Relaxed crystal structures

Sc3TiNi2 (Fd-3m), relaxed in r2SCAN:
{"group": "Fd-3m", "origin": 2, "cell": {"a": 11.843}, "sites": [["Ti", "16d", 0.5, 0.5, 0.5], ["Sc", "48f", 0.3142, 0.125, 0.125], ["Ni", "32e", 0.2958, 0.2958, 0.2958]]}

Ti3Ni2Si (Fd-3m), relaxed in r2SCAN:
{"group": "Fd-3m", "origin": 2, "cell": {"a": 10.965}, "sites": [["Si", "16d", 0.5, 0.5, 0.5], ["Ti", "48f", 0.3229, 0.125, 0.125], ["Ni", "32e", 0.2904, 0.2904, 0.2904]]}
